Relaxed surfaces of AuPd3S4 (P2/m)

Miller indices refer to the conventional cell with roughly a = 7.2 Å, b = 3.5 Å, c = 12.4 Å, beta = 90.2°. A slab's termination, or an adsorbate's site, needn't be the most stable one. Unless it was free, the lattice is the bulk crystal's, which may come from another functional.

A (001) slab (2 Au, 6 Pd and 8 S atoms), relaxed in r2SCAN:
16
Lattice="3.511 0 0 0 7.2123 0 0 0 25.0718" pbc="T T F"
S 0 5.933 7.214
Au 0 0.898 7.98
Pd 1.756 4.628 8.043
S 0 3.198 8.691
S 0 0.479 10.448
Pd 0 2.718 11.016
Pd 1.756 6.331 11.104
S 0 4.93 11.763
S 0 2.282 13.309
Pd 1.756 0.881 13.968
Pd 0 4.494 14.056
S 0 6.733 14.624
S 0 4.014 16.38
Pd 1.756 2.584 17.029
Au 0 6.314 17.092
S 0 1.279 17.858

A (001) slab with OH added as an adsorbate (4 Au, 1 H, 1 O, 12 Pd and 16 S atoms), relaxed in r2SCAN with the first 16 atoms held:
34
Lattice="7.0221 0 0 0 7.2123 0 0 0 25.0718" pbc="T T F"
S 0 5.933 5.964
S 3.511 5.933 5.964
Au 0 0.898 6.73
Au 3.511 0.898 6.73
Pd 1.756 4.628 6.793
Pd 5.267 4.628 6.793
S 0 3.198 7.441
S 3.511 3.198 7.441
S 0 0.479 9.198
S 3.511 0.479 9.198
Pd 0 2.718 9.766
Pd 3.511 2.718 9.766
Pd 1.756 6.331 9.854
Pd 5.267 6.331 9.854
S 0 4.93 10.513
S 3.511 4.93 10.513
S 0 2.275 12.065
S 3.511 2.278 12.07
Pd 1.756 0.909 12.802
Pd 5.266 0.909 12.802
Pd 0 4.484 12.794
Pd 3.511 4.503 12.804
S 3.511 6.745 13.417
S 0 6.724 13.509
S 0 3.963 15.061
S 3.511 4.017 15.118
Pd 1.762 2.567 15.715
Pd 5.26 2.567 15.715
Au 0 6.28 15.802
Au 3.511 6.3 15.859
S 0 1.295 16.578
S 3.511 1.279 16.587
O 0 5.65 17.684
H 0 6.43 18.255

A (001) slab with OH added as an adsorbate (4 Au, 1 H, 1 O, 12 Pd and 16 S atoms), relaxed in r2SCAN with the first 16 atoms held:
34
Lattice="7.0221 0 0 0 7.2123 0 0 0 25.0718" pbc="T T F"
S 0 5.933 5.964
S 3.511 5.933 5.964
Au 0 0.898 6.73
Au 3.511 0.898 6.73
Pd 1.756 4.628 6.793
Pd 5.267 4.628 6.793
S 0 3.198 7.441
S 3.511 3.198 7.441
S 0 0.479 9.198
S 3.511 0.479 9.198
Pd 0 2.718 9.766
Pd 3.511 2.718 9.766
Pd 1.756 6.331 9.854
Pd 5.267 6.331 9.854
S 0 4.93 10.513
S 3.511 4.93 10.513
S 3.528 2.282 12.075
S 7.005 2.282 12.075
Pd 0.004 4.497 12.795
Pd 3.507 4.497 12.795
Pd 5.267 0.916 12.866
Pd 1.756 0.958 12.857
S 0.05 6.741 13.504
S 3.461 6.741 13.504
S 3.54 3.993 15.081
S 6.993 3.993 15.081
Pd 1.756 2.573 15.691
Pd 5.267 2.587 15.717
Au 3.796 6.304 15.791
Au 6.737 6.304 15.791
S 3.522 1.3 16.569
S 7.011 1.3 16.569
O 5.267 5.847 17.386
H 5.267 6.598 17.998

A (001) slab with O2H added as an adsorbate (4 Au, 1 H, 2 O, 12 Pd and 16 S atoms), relaxed in r2SCAN with the first 16 atoms held:
35
Lattice="7.0221 0 0 0 7.2123 0 0 0 25.0718" pbc="T T F"
S 0 5.933 5.964
S 3.511 5.933 5.964
Au 0 0.898 6.73
Au 3.511 0.898 6.73
Pd 1.756 4.628 6.793
Pd 5.267 4.628 6.793
S 0 3.198 7.441
S 3.511 3.198 7.441
S 0 0.479 9.198
S 3.511 0.479 9.198
Pd 0 2.718 9.766
Pd 3.511 2.718 9.766
Pd 1.756 6.331 9.854
Pd 5.267 6.331 9.854
S 0 4.93 10.513
S 3.511 4.93 10.513
S 0.026 2.273 12.063
S 3.53 2.278 12.072
Pd 1.781 0.909 12.814
Pd 5.287 0.917 12.809
Pd 0.028 4.482 12.79
Pd 3.55 4.502 12.804
S 0.01 6.723 13.495
S 3.545 6.742 13.45
S 0.093 3.956 15.056
S 3.592 4.01 15.115
Pd 1.85 2.568 15.715
Pd 5.353 2.565 15.724
Au 0.174 6.266 15.793
Au 3.506 6.298 15.87
S 0.102 1.282 16.591
S 3.599 1.293 16.607
O 0.511 5.643 17.708
O 1.857 5.961 18.034
H 1.78 6.861 18.397
